Relaxed structures: AgIr on amorphous Al2O3

The learned potential PET-MAD made the oxide and the electrode by melting and quenching. DFT then relaxed the atoms toward forces of 0.1 eV/Å.

A periodic stack of oxide and electrode (Ag39Al58Ir39O87), relaxed in r2SCAN:
223
Lattice="10.5 0 0 0 10.5 0 0 0 28.643" pbc="T T T"
O 8.62 2.082 0.115
Al 1.298 2.752 0.323
O 0.533 6.349 0.277
O 8.57 7.999 0.346
O 4.159 9.914 0.268
O 6.157 6.359 0.419
O 8.77 5.477 0.488
Al 8.184 9.819 0.471
O 3.071 2.209 0.573
Al 4.444 1.033 0.65
O 10.383 3.606 1.128
Al 4.869 5.398 1.149
O 0.669 1.103 1.201
O 1.711 8.909 1.212
Al 7.2 7.429 1.299
O 3.263 6.04 1.454
O 6.744 9.069 1.534
Al 10.194 5.326 1.663
Al 9.01 2.063 1.876
O 8.396 0.334 1.966
O 5.622 1.119 1.98
O 7.669 3.147 2.474
O 5.538 4.639 2.555
Al 6.699 10.296 2.771
Al 0.665 0.736 2.902
O 0.883 5.975 2.851
O 7.122 6.707 2.911
Al 1.854 9.064 2.887
Al 6.229 2.317 3.137
Al 7.418 4.857 3.098
Al 2.583 6.159 3.064
O 9.168 5.23 3.259
O 2.331 0.244 3.447
O 10.146 2.057 3.388
O 0.166 9.576 3.424
O 2.61 7.784 3.821
O 3.066 4.826 4.05
O 7.001 0.993 4.12
O 5.817 9.142 4.071
O 4.895 2.738 4.166
Al 4.871 4.555 4.316
Al 6.336 7.439 4.298
Al 10.412 5.861 4.358
O 6.81 4.413 4.72
O 5.05 6.335 4.806
Al 10.45 2.748 5.019
Al 10.393 9.141 5.118
Al 2.369 0.528 5.239
O 0.589 4.442 5.22
O 0.218 7.39 5.22
O 1.382 1.897 5.493
Al 2.283 7.9 5.635
O 8.857 2.451 5.747
O 7.386 7.534 5.706
Al 5.128 9.73 5.652
O 4.067 0.682 5.778
Al 7.686 0.997 5.755
Al 2.382 4.557 5.751
O 1.542 9.525 5.784
O 9.017 9.986 5.831
Al 4.794 2.343 5.885
Al 7.601 3.691 6.126
O 3.983 3.874 6.201
O 4.039 8.423 6.177
O 2.679 6.285 6.296
O 6.475 2.319 6.481
Al 4.441 6.674 6.472
O 6.606 10.157 6.544
Al 7.876 8.941 6.72
O 8.204 5.001 7.054
Al 7.372 6.5 7.273
O 5.67 6.292 7.581
Ag 0.866 2.716 8.131
O 8.135 7.895 8.066
Ag 0.999 5.458 8.577
Ag 6.774 2.478 9.091
Ag 3.397 2.91 9.175
Ag 8.919 4.372 9.235
Ag 3.942 10.111 9.275
Ag 9.351 1.482 9.519
Ag 1.827 8.123 9.649
Ag 5.817 5.365 9.732
Ag 9.645 7.085 9.889
Ag 1.445 0.547 10.1
Ag 3.088 5.544 10.223
Ag 7.153 8.322 10.364
Ag 1.077 3.588 10.78
Ag 4.457 7.801 10.775
Ir 4.99 1.565 10.896
Ag 9.508 9.542 11.289
Ir 7.541 1.254 11.607
Ir 6.387 3.57 11.741
Ir 8.893 3.67 11.799
Ir 7.606 5.96 11.798
Ir 3.688 3.379 12.027
Ir 5.757 10.013 12.024
Ir 3.287 10.114 11.985
Ir 10.23 1.489 12.169
Ir 10.325 5.809 12.156
Ag 1.206 8.219 12.374
Ir 4.9 5.676 12.694
Ir 2.051 1.632 12.907
Ir 2.306 5.534 12.854
Ir 6.337 7.743 13.172
Ir 8.966 7.681 13.461
Ir 3.71 7.883 13.565
Ir 7.751 10.091 13.613
Ir 0.393 3.653 13.742
Ir 8.503 2.258 13.913
Ir 5.538 3.414 14.028
Ir 8.674 5.063 14.103
Ag 10.49 10.137 14.101
Ir 2.95 3.553 14.549
Ir 2.84 10.293 14.471
Ir 0.51 6.209 14.61
Ir 5.343 9.863 14.639
Ir 6.272 5.862 15.023
Ir 3.09 5.991 15.303
Ir 4.366 1.612 15.528
Ir 1.393 1.772 15.519
Ir 7.273 8.205 15.508
Ir 6.928 1.149 15.582
Ir 1.907 8.234 15.563
Ir 7.425 3.672 15.852
Ir 9.904 8.13 15.941
Ir 9.41 1.747 16.277
Ir 4.691 4.264 16.301
Ir 8.483 6.1 16.515
Ag 4.674 7.835 16.54
Ag 0.459 4.263 16.56
Ir 8.391 10.003 16.921
Ir 0.456 10.177 16.928
Ag 3.145 10.304 17.297
Ag 5.788 10.258 17.722
Ag 3.091 2.768 17.921
Ag 5.968 2.527 18.078
Ag 6.393 5.317 18.229
Ag 3.558 5.807 18.269
Ag 1.395 7.665 18.259
Ag 8.765 3.762 18.352
Ag 7.058 7.948 18.395
Ag 0.517 2.062 18.452
Ag 9.305 6.398 19.035
Ag 8.148 1.126 19.138
Ag 1.128 4.754 19.159
Ag 4.062 8.467 19.238
Ag 9.645 9.211 19.282
Ag 1.687 10.279 19.642
Ag 4.319 0.83 19.779
Ag 2.231 2.451 20.578
Ag 10.138 1.579 21.012
O 4.709 4.451 21.23
O 1.921 5.727 21.169
O 9.568 7.13 21.249
O 5.677 1.333 21.538
O 7.415 3.611 21.94
Al 6.227 4.903 21.902
Al 0.499 6.385 21.921
O 6.673 6.575 21.89
Al 3.347 5.175 21.996
Al 8.2 7.505 22.246
O 7.191 8.951 22.17
Al 6.407 10.482 22.356
Al 9.13 3.487 22.475
Al 5.994 2.533 22.816
O 10.355 4.846 22.755
Al 5.532 7.816 22.759
O 3.945 6.729 22.858
O 4.934 9.544 23.028
O 1.108 7.418 23.256
O 2.669 4.125 23.386
O 7.091 1.156 23.541
O 5.778 4.317 23.644
O 8.816 7.228 23.929
O 4.569 1.886 24.008
Al 0.993 4.467 24.087
Al 4.179 0.067 24.21
O 9.049 3.089 24.171
Al 2.633 6.881 24.18
O 6.17 7.284 24.317
Al 2.869 2.579 24.516
O 2.521 0.548 24.623
Al 5.543 5.659 24.746
Al 8.092 1.823 24.794
Al 10.427 7.268 24.776
O 1.158 2.93 24.923
O 1.195 5.936 25.087
O 2.983 8.405 25.171
O 0.183 9.038 25.326
O 3.941 6.044 25.392
Al 7.688 7.281 25.378
Al 1.813 9.703 25.548
O 9.393 1.01 25.691
O 5.062 0.071 25.765
O 7.721 9.079 25.84
Al 5.138 1.843 25.966
O 6.875 2.138 26.03
Al 10.421 2.513 26.105
O 3.69 2.876 26.108
O 6.761 5.767 26.094
Al 9.302 9.806 26.193
O 9.313 7.022 26.375
Al 3.994 7.484 26.382
Al 6.218 9.599 26.719
O 9.716 3.888 26.843
O 5.447 8.107 26.966
O 1.868 9.865 27.32
O 0.854 1.83 27.478
Al 6.321 5.23 27.677
Al 3.656 3.28 27.843
O 2.922 7.329 27.777
O 7.038 0.11 27.931
O 5.179 1.965 27.901
Al 7.047 1.981 27.861
O 9.648 9.969 27.935
O 7.135 3.79 28.073
Al 9.523 6.796 28.102
O 2.121 4.224 28.199
O 4.663 4.693 28.17
Al 0.654 0.258 28.279
Al 8.913 3.826 28.343
Al 2.819 8.957 28.547
Al 2.189 5.935 28.582

A periodic stack of oxide and electrode (Ag39Al58Ir39O87), relaxed in r2SCAN:
223
Lattice="10.5 0 0 0 10.5 0 0 0 28.1918" pbc="T T T"
O 9.829 0.659 0.233
O 2.499 1.732 0.403
O 7.174 2.289 0.432
O 6.949 7.39 0.688
O 2.267 9.755 0.7
Al 8.223 0.955 0.995
Al 2.242 7.805 0.967
Al 0.365 9.827 0.99
O 0.296 3.105 1.131
O 5.174 3.466 1.22
Al 6.977 4.008 1.22
O 4.142 7.848 1.2
Al 1.49 4.611 1.42
Al 2.447 0.741 1.818
O 0.606 8.206 1.803
O 2.24 6.261 1.909
O 10.429 5.254 2.145
Al 9.744 3.648 2.409
O 6.535 5.453 2.359
O 0.866 0.379 2.501
Al 7.254 7.055 2.457
O 8.553 0.58 2.636
Al 4.173 3.174 2.642
O 8.015 3.624 2.586
O 2.656 3.995 2.613
Al 0.124 6.855 2.843
Al 4.475 7.942 2.935
O 3.71 1.41 2.967
O 8.858 7.186 3.239
O 6.204 8.291 3.213
Al 10.001 0.886 3.523
Al 2.639 5.536 3.647
O 10.101 2.657 3.837
Al 6.847 4.412 3.904
O 3.723 9.282 3.85
O 4.141 6.522 3.957
O 5.122 3.68 4.063
O 1.234 6.525 4.212
Al 4.287 0.436 4.324
O 6.043 0.335 4.704
O 6.901 6.05 4.847
Al 6.477 9.103 4.809
O 9.367 5.144 5.015
Al 8.619 6.737 5.049
O 10.034 0.133 5.12
O 7.519 3.2 5.091
O 2.648 4.377 5.063
Al 9.279 3.469 5.233
Al 5.258 6.456 5.414
O 7.947 8.568 5.511
Al 6.754 1.745 5.75
Al 3.507 8.89 5.711
Al 4.209 3.73 5.806
O 5.2 8.227 5.777
O 3.541 0.172 5.942
Al 1.096 6.744 5.981
O 10.029 7.522 5.957
Al 9.533 9.182 6.08
O 5.178 2.24 6.364
O 10.487 2.751 6.403
Al 1.533 3.78 6.351
O 2.352 7.874 6.366
O 4.838 5.208 6.502
Al 9.79 1.088 6.722
O 8.067 1.226 6.704
O 2.878 2.815 6.906
O 1.118 5.328 7.022
Al 3.845 1.386 7.306
O 10.073 10.032 7.533
Ag 7.041 7.997 8.455
Ag 5.627 5.611 8.675
Ag 2.539 5.974 8.76
Ag 0.053 4.288 9.042
Ag 7.61 3.555 9.096
Ag 4.419 8.373 9.269
Ag 1.636 9.631 9.427
Ag 9.453 1.57 9.604
Ag 9.35 9.09 9.551
Ag 4.098 0.549 9.715
Ag 4.03 3.525 9.661
Ag 8.607 6.075 9.834
Ag 1.668 1.95 9.902
Ag 6.737 10.037 10.369
Ag 0.673 6.94 10.642
Ir 3.997 6.249 10.953
Ir 6.431 7.169 11.077
Ir 6.179 4.524 11.215
Ag 1.862 4.475 11.254
Ag 7.55 1.981 11.498
Ag 9.547 3.851 11.528
Ir 2.861 8.511 11.561
Ag 10.396 0.112 11.699
Ag 4.858 2.125 11.893
Ir 8.898 8.017 11.996
Ir 4.638 9.971 12.36
Ag 1.428 2.117 12.707
Ir 7.901 5.76 12.773
Ir 6.754 8.903 12.92
Ir 0.729 8.376 13.123
Ir 5.317 5.975 13.166
Ir 2.703 6.547 13.172
Ag 3.489 3.873 13.555
Ir 6.576 3.686 13.662
Ag 0.456 4.819 13.708
Ag 6.691 1.008 13.887
Ag 9.303 2.223 13.959
Ir 8.986 9.761 13.962
Ir 2.956 9.138 14.115
Ag 3.674 1.241 14.373
Ir 9.467 7.13 14.458
Ir 0.932 0.028 14.678
Ir 6.869 7.173 14.939
Ir 5.391 9.355 15.01
Ir 8.33 4.765 15.254
Ir 4.17 7.146 15.28
Ag 1.442 2.715 15.385
Ir 1.489 7.19 15.412
Ir 5.431 4.907 15.625
Ir 2.835 4.982 16.034
Ir 8.295 0.634 16.22
Ir 6.841 2.827 16.263
Ir 9.89 9.017 16.267
Ir 0.141 5.108 16.534
Ir 5.597 0.665 16.647
Ir 4.213 2.854 16.589
Ir 2.035 9.366 16.808
Ir 8.59 6.729 16.891
Ir 7.213 8.953 16.929
Ir 0.322 0.873 17.035
Ir 9.331 2.99 16.989
Ir 5.802 6.781 17.353
Ir 3.004 6.998 17.607
Ir 4.585 9.054 17.641
Ir 3.163 0.882 17.886
Ir 0.465 7.347 17.916
Ag 1.738 3.327 18.135
Ag 7.278 4.609 18.349
Ag 4.324 4.719 18.669
Ag 9.342 9.742 18.839
Ag 5.708 2.253 18.901
Ag 9.918 5.029 19.238
Ag 7.71 7.341 19.348
Ag 10.076 2.018 19.386
Ag 2.356 8.837 19.56
Ag 2.051 5.881 19.917
Ag 4.753 7.268 19.872
Al 2.909 1.101 20.363
Ag 10.374 7.572 20.51
O 4.564 1.684 21.173
O 2.142 10.293 21.282
O 7.493 0.867 21.377
O 7.81 8.351 21.357
O 2.196 2.479 21.466
O 9.83 3.363 21.54
O 9.925 0.653 21.744
O 5.115 9.657 21.848
Al 8.793 2.01 21.932
Al 8.572 9.854 21.868
Al 5.819 0.695 21.986
Al 3.763 2.812 22.237
O 4.166 4.504 22.213
Al 0.886 3.283 22.341
Al 7.398 7 22.334
Al 0.771 10.17 22.302
O 5.567 7.015 22.398
O 10.169 8.776 22.561
O 7.254 5.143 22.669
Al 5.496 5.337 22.871
Al 4.758 8.492 22.992
O 1.665 4.614 23.209
O 5.981 1.355 23.625
O 8.286 2.473 23.577
O 8.238 10.042 23.62
Al 8.207 4.223 23.895
O 8.043 7.351 23.924
O 0.586 2.584 24.005
O 3.767 2.784 24.03
O 3.263 8.519 23.983
Al 3.27 4.542 24.059
O 1.09 10.427 24.058
Al 9.315 8.621 24.213
O 4.896 5.279 24.54
O 5.64 8.732 24.529
Al 7.701 0.987 24.551
O 9.647 4.917 24.613
Al 1.771 8.979 24.796
Al 0.734 4.193 24.862
Al 0.419 1.243 25.098
Al 5.018 1.853 25.073
O 0.339 7.999 25.099
Al 7.012 7.95 25.252
O 7.411 4.308 25.491
O 2.293 4.96 25.509
Al 4.21 9.252 25.519
O 9.298 0.78 25.644
O 4.034 0.53 25.698
O 8.374 8.819 25.918
O 6.576 0.951 25.952
Al 5.768 4.938 26.089
O 2.578 9.264 26.329
Al 9.009 4.572 26.418
O 6.662 6.644 26.397
O 1.458 1.378 26.493
O 5.155 3.207 26.462
O 10.485 3.57 26.531
Al 0.258 7.504 26.815
O 9.482 6.295 27.013
O 5.26 8.834 26.991
Al 9.067 10.112 27.037
Al 2.775 5.522 27.104
Al 2.873 0.442 27.234
O 4.511 5.895 27.289
Al 6.077 10.393 27.285
O 1.808 6.979 27.554
Al 7.883 6.523 27.688
O 10.314 8.951 27.652
Al 1.101 2.679 27.773
Al 5.447 2.385 28.034
O 2.113 4.243 28.025
O 7.776 4.793 28.008
Al 5.268 7.386 28.033
O 4.805 0.762 28.125
O 7.579 10.156 28.124

A periodic stack of oxide and electrode (Ag39Al58Ir39O87), relaxed in r2SCAN:
223
Lattice="10.5 0 0 0 10.5 0 0 0 28.6462" pbc="T T T"
O 8.571 9.151 0.173
O 0.64 1.28 0.256
O 6.112 0.97 0.362
O 8.319 2.587 0.416
O 5.918 8.214 0.354
Al 6.775 9.732 0.417
Al 6.672 6.697 0.655
Al 9.583 7.865 0.839
Al 9.804 2.015 1.113
Al 2.097 2.084 1.301
Al 3.595 6.712 1.328
O 5.258 5.864 1.499
Al 2.048 9.385 1.514
O 8.193 7.018 1.65
Al 7.13 1.635 1.77
O 0.571 8.285 1.801
O 3.008 3.374 2
O 2.32 0.505 2.235
O 0.524 2.687 2.247
O 3.357 8.342 2.22
O 6.928 10.282 2.225
O 6.236 3.029 2.285
O 2.322 5.938 2.338
O 8.852 1.438 2.548
Al 5.663 4.564 2.774
Al 1.095 6.999 3.037
Al 8.307 6.612 3.338
Al 2.646 4.33 3.362
O 10.054 6.157 3.415
Al 10.133 2.003 3.617
O 7.101 5.304 3.708
Al 6.871 9.589 3.808
Al 2.385 0.972 3.943
O 4.298 4.923 3.889
Al 3.62 8.499 4.05
O 8.12 8.249 4.07
O 5.477 8.561 4.213
O 1.738 8.049 4.314
O 0.649 0.76 4.437
O 2.746 2.608 4.491
O 9.719 3.328 4.64
O 1.529 5.085 4.678
O 3.389 10.219 4.671
Al 10.234 5.019 4.844
O 6.904 0.37 5.134
O 5.457 3.126 5.494
Al 7.236 4.989 5.516
Al 4.33 5.576 5.512
O 8.742 6.079 5.545
O 3.83 7.278 5.476
Al 8.631 7.896 5.745
Al 3.789 2.83 5.909
Al 5.505 7.871 5.926
Al 0.253 0.019 6.034
Al 6.708 2.056 6.007
O 10.107 8.806 5.974
O 5.937 6.052 6.081
Al 1.323 8.122 6.053
O 7.825 3.467 6.275
Al 9.544 2.991 6.491
O 3.347 4.488 6.524
Al 1.696 5.106 6.534
O 7.168 8.449 6.531
Al 3.454 10.36 6.501
O 9.764 1.278 6.665
O 0.108 4.383 6.68
O 1.783 9.75 6.663
O 4.891 9.377 6.828
Al 6.531 10.104 6.814
O 3.537 1.503 6.966
O 1.441 6.731 7.024
O 6.634 1.174 7.509
Ag 8.873 10.39 8.554
Ag 9.554 5.123 9.175
Ag 9.205 2.422 9.485
Ag 3.848 2.529 9.472
Ag 6.617 3.475 9.531
Ag 1.71 6.534 9.481
Ag 9.528 7.87 9.464
Ag 6.848 8.618 9.649
Ag 6.067 0.695 9.779
Ag 1.401 3.675 9.947
Ag 4.304 5.249 9.933
Ag 0.838 0.75 9.954
Ag 4.14 7.976 10.232
Ag 7.164 6.098 10.386
Ag 3.405 0.003 10.563
Ag 1.242 8.762 11.078
Ag 8.926 10.022 11.19
Ir 8.729 4.067 11.607
Ag 10.076 6.526 11.814
Ir 7.362 1.785 11.905
Ir 4.809 1.861 12.047
Ir 2.458 6.5 12.134
Ir 10.027 1.916 12.169
Ir 3.356 4.055 12.232
Ir 6.03 4.165 12.156
Ag 6.007 9.47 12.196
Ir 2.072 1.832 12.373
Ir 5.194 6.645 12.409
Ir 0.715 4.102 12.529
Ir 7.729 5.813 13.202
Ag 8.707 8.388 13.342
Ir 0.722 10.339 13.321
Ag 3.512 10.142 13.377
Ir 8.691 0.627 13.883
Ir 7.799 3.268 13.907
Ir 1.005 7.822 13.906
Ir 6.055 0.989 14.213
Ir 3.835 2.439 14.28
Ir 2.029 5.189 14.331
Ir 3.55 7.471 14.298
Ir 4.676 4.976 14.354
Ir 6.297 7.602 14.48
Ir 9.801 4.872 14.688
Ag 0.771 2.317 14.792
Ir 7.077 5.382 15.642
Ir 7.423 9.735 15.637
Ir 10.127 9.775 15.562
Ir 2.164 9.409 15.713
Ir 4.846 9.457 15.768
Ag 8.988 7.349 15.886
Ir 5.799 3.195 15.976
Ir 8.519 3.167 16.298
Ir 3.232 3.902 16.336
Ir 3.428 1.179 16.378
Ag 0.956 6.413 16.407
Ir 6.006 0.935 16.888
Ir 1.002 0.738 17.048
Ir 3.609 7.547 16.951
Ir 6.168 7.513 16.98
Ir 8.825 0.896 17.096
Ag 0.586 3.751 17.059
Ir 5.069 5.26 17.415
Ag 8.762 5.414 17.957
Ag 1.113 8.312 18.186
Ag 8.511 8.276 18.504
Ir 5.607 9.418 18.507
Ag 2.248 5.436 18.584
Ag 2.455 2.549 18.731
Ag 6.899 3.364 18.683
Ag 3.004 10.203 18.789
Ir 7.505 0.311 19.09
Ag 9.618 2.696 19.114
Ag 10.301 10.395 19.267
Ag 4.997 1.547 19.46
Ag 6.518 6.457 19.545
Ag 3.772 7.486 19.655
Ag 10.406 6.478 19.839
Ag 4.447 4.449 19.907
Al 8.45 0.09 21.402
O 10.288 9.707 21.514
O 9.572 1.54 21.692
O 6.823 6.661 21.834
O 2.495 0.123 21.867
O 3.149 7.387 21.862
O 1.443 2.453 22.049
Al 0.635 0.677 22.138
Al 8.266 2.715 22.065
O 9.612 6.709 22.109
O 4.745 1.955 22.196
O 6.99 3.987 22.21
O 3.938 4.529 22.242
O 5.177 9.447 22.179
O 9.395 4.102 22.296
Al 3.351 9.083 22.284
O 7.308 1.216 22.391
Al 3.009 1.762 22.419
Al 8.135 5.551 22.373
Al 6.475 8.212 22.514
Al 9.669 8.415 22.493
O 8.014 9.124 22.49
Al 5.745 0.565 22.743
Al 5.343 3.631 22.747
Al 0.547 3.767 22.858
Al 3 5.907 22.888
O 1.235 5.391 23.169
O 0.66 0.295 23.879
Al 10.318 6.362 23.975
O 0.135 8.14 23.985
O 3.017 8.927 24.019
O 8.403 6.037 24.12
O 2.953 1.874 24.19
O 6.033 7.95 24.271
O 5.426 0.44 24.458
O 0.371 3.132 24.502
O 5.545 3.235 24.479
O 3.685 6.232 24.455
Al 4.227 7.809 24.783
Al 1.369 9.229 24.847
Al 1.353 1.529 24.962
Al 4.444 1.924 25.128
Al 7.163 6.83 25.123
O 0.02 5.832 25.744
O 6.155 5.73 25.932
O 1.957 0.06 25.966
Al 5.378 4.244 25.961
Al 5.54 10.111 26.046
Al 0.202 3.953 26.107
O 3.819 3.461 26.193
O 1.756 7.912 26.231
O 4.426 8.718 26.335
O 8.293 7.521 26.351
O 1.12 2.319 26.612
O 4.715 1.034 26.661
O 10.065 10.018 26.739
O 9.094 4.16 26.886
Al 8.591 9.197 27.011
O 6.994 9.905 26.961
Al 9.036 6.021 27.076
Al 1.289 6.46 27.184
Al 2.508 3.242 27.276
O 1.511 4.68 27.311
Al 0.977 0.292 27.432
O 6.082 3.345 27.442
Al 2.982 8.523 27.352
Al 7.713 3.811 27.965
Al 5.024 1.982 28.087
O 10.251 6.809 28.184
O 7.622 5.572 28.283
O 2.875 7.009 28.35
O 2.162 9.672 28.432
O 3.25 2.208 28.491

A periodic stack of oxide and electrode (Ag39Al58Ir39O87), relaxed in r2SCAN:
223
Lattice="10.5 0 0 0 10.5 0 0 0 28.1592" pbc="T T T"
O 7.944 3.172 0.139
O 8.874 5.79 0.139
O 8.213 0.432 0.303
Al 4.853 5.201 0.517
O 5.278 3.406 0.647
O 5.861 6.589 0.735
Al 7.636 7.03 0.74
O 3.137 5.321 1
O 4.489 0.779 1.134
O 3.7 8.561 1.141
Al 2.037 7.636 1.27
Al 0.702 2.116 1.401
O 0.605 6.363 1.365
Al 2.847 10.209 1.355
Al 6.846 3.247 1.559
O 7.061 8.557 1.673
O 1.51 3.544 1.887
Al 5.308 8.12 1.916
Al 8.45 0.692 1.983
O 1.398 9.191 2.005
O 2.07 1.164 2.062
O 6.932 1.599 2.391
O 9.775 1.837 2.422
O 8.309 6.642 2.432
Al 2.034 5.157 2.506
Al 5.328 0.845 2.688
O 6.603 4.523 2.655
O 9.157 9.801 2.696
Al 10.014 6.313 2.817
O 2.51 6.886 2.875
Al 2.66 2.55 3.142
Al 8.234 8.355 3.099
O 5.27 9.65 3.104
O 5.169 7.066 3.417
O 3.219 4.226 3.533
Al 0.383 9.263 3.518
O 4.257 1.802 3.711
O 0.521 5.195 3.718
Al 6.419 5.789 3.833
O 9.938 7.783 3.809
Al 10.273 1.7 4.12
Al 3.306 7.383 4.348
O 1.413 2.257 4.394
O 10.465 0.053 4.713
O 7.426 8.441 4.713
O 1.791 8.632 4.831
Al 5.814 9.219 4.756
O 8.934 2.276 5.093
Al 3.795 4.607 5.147
O 7.792 5.803 5.082
O 6.001 0.425 5.323
O 5.434 5.155 5.251
Al 0.929 5.322 5.43
O 2.677 5.988 5.434
O 4.271 8.571 5.419
Al 4.644 1.781 5.516
Al 7.374 1.53 5.85
O 6.176 2.804 5.9
Al 8.58 7.311 5.937
O 3.472 3.143 6.043
Al 2.906 9.539 6.049
O 3.156 0.756 6.07
Al 1.894 2.218 6.145
Al 6.929 4.516 6.161
O 10.433 6.531 6.178
O 0.758 3.825 6.341
Al 9.807 0.069 6.449
Al 0.762 8.062 6.362
O 9.698 8.829 6.536
Al 9.718 2.922 6.702
O 0.375 1.468 6.903
O 8.302 0.715 7.04
O 8.32 3.866 7.074
O 1.983 8.823 7.341
Ag 4.736 6.378 7.71
Ag 7.327 7.026 8.238
Ag 4.025 3.91 8.867
Ag 1.172 4.141 8.894
Ag 6.923 4.307 8.91
Ag 3.578 8.801 9.019
Ag 6.568 9.55 9.035
Ag 4.482 1.147 9.308
Ag 7.49 1.583 9.663
Ag 2.638 6.316 9.711
Ag 9.563 6.291 9.695
Ag 9.41 3.579 10.278
Ir 5.278 6.059 10.312
Ag 0.719 8.496 10.33
Ag 0.128 1.185 10.896
Ag 2.429 2.744 10.911
Ir 5.55 3.208 11.107
Ir 7.324 7.556 11.061
Ag 2.688 10.38 11.126
Ir 5.085 8.84 11.196
Ag 8.628 9.951 11.161
Ag 0.931 5.31 11.542
Ir 7.429 5.094 11.58
Ir 5.657 0.686 11.748
Ir 3.839 4.851 12.209
Ag 8.08 2.322 12.28
Ir 9.504 7.313 12.279
Ag 2.719 7.621 12.335
Ir 5.479 6.778 12.729
Ir 0.496 9.443 12.93
Ir 4.059 2.41 13.208
Ir 6.879 9.148 13.211
Ir 1.655 1.219 13.29
Ag 9.483 4.569 13.393
Ir 6.134 4.036 13.595
Ag 3.886 9.919 13.642
Ir 1.94 3.805 13.674
Ir 8.882 0.415 14.041
Ir 7.609 6.537 14.046
Ir 6.211 1.124 14.148
Ag 0.915 6.44 14.155
Ir 9.277 8.431 14.557
Ir 10.383 2.458 14.751
Ag 3.88 5.594 14.865
Ir 7.825 2.833 15.221
Ag 5.201 7.98 15.235
Ir 0.616 10.413 15.336
Ag 2.382 8.317 15.397
Ir 2.724 1.977 15.52
Ir 5.093 2.883 15.709
Ir 7.301 9.834 15.734
Ir 6.67 5.046 15.934
Ir 1.577 4.489 16.077
Ir 4.668 0.241 16.253
Ag 9.383 4.817 16.305
Ir 7.732 7.377 16.481
Ir 9.102 1.057 16.599
Ag 0.13 7.18 16.781
Ir 0.766 2.291 17.195
Ir 6.699 1.487 17.306
Ir 2.283 10.485 17.255
Ir 2.926 6.202 17.384
Ir 3.402 3.587 17.588
Ir 3.933 8.598 17.707
Ir 5.503 6.503 17.771
Ir 6.368 9.088 17.934
Ir 5.879 3.811 18.067
Ag 8.748 2.953 18.574
Ag 0.746 4.765 18.728
Ag 8.06 5.661 18.704
Ag 9.004 8.388 18.794
Ag 10.431 0.195 18.851
Ag 1.473 8.285 18.858
Ag 4.684 0.632 19.057
Ag 2.228 1.982 19.436
Ag 7.602 0.344 19.639
Ag 4.023 5.219 19.736
Ag 6.215 7.45 20.179
O 9.732 5.908 20.525
O 0.243 0.594 21.229
O 3.067 0.575 21.291
Al 10.483 7.307 21.349
O 8.005 1.739 21.654
Al 9.229 4.728 21.683
O 1.506 8.347 21.652
Al 1.597 10.139 21.657
Al 9.696 1.678 22.012
O 10.369 3.378 22.004
O 7.519 4.419 22.009
O 5.117 2.961 22.136
Al 3.702 1.854 22.24
O 9.297 8.176 22.268
Al 6.861 2.815 22.373
O 1.08 6.01 22.367
O 6.491 7.309 22.471
O 2.759 3.347 22.622
Al 1.266 4.249 22.735
Al 2.299 7.253 22.931
O 3.631 5.954 23.046
Al 7.836 8.417 23.128
Al 4.307 4.291 23.151
O 3.789 8.383 23.162
O 9.203 5.55 23.307
Al 7.43 5.834 23.258
Al 5.002 7.073 23.529
O 1.74 10.375 23.481
O 7.259 9.897 23.715
O 4.206 0.962 23.777
O 9.623 1.136 23.768
O 5.852 5.2 23.787
Al 3.401 9.893 23.933
O 6.776 2.155 24.133
Al 7.947 0.802 24.369
O 0.907 4.537 24.433
Al 10.484 6.125 24.433
O 7.817 7.239 24.505
Al 0.585 0.613 24.582
O 1.296 7.46 24.562
Al 5.136 2 24.886
O 4.449 3.61 24.851
O 5.251 7 25.341
O 1.177 2.035 25.513
Al 5.25 5.133 25.594
O 3.271 9.306 25.596
Al 0.42 3.653 25.842
Al 6.942 7.169 26.002
Al 1.631 8.531 26.013
O 0.728 10.097 26.02
O 8.142 0.607 26.121
O 9.816 5.934 26.054
O 9.246 3.242 26.234
O 6.896 5.32 26.388
O 4.819 1.313 26.5
Al 4.248 10.059 26.87
Al 1.518 1.1 27.014
O 4.177 4.981 27.008
Al 8.394 4.615 27.057
O 5.802 9.44 27.085
O 1.035 4.609 27.252
O 7.861 8.024 27.293
Al 7.47 9.806 27.301
Al 8.816 1.812 27.369
O 1.397 7.579 27.523
O 2.733 2.568 27.694
Al 2.654 4.336 27.747
Al 0.112 6.183 27.686
O 2.688 10.465 27.74
O 0.107 1.633 27.984
Al 4.374 2.057 28.073
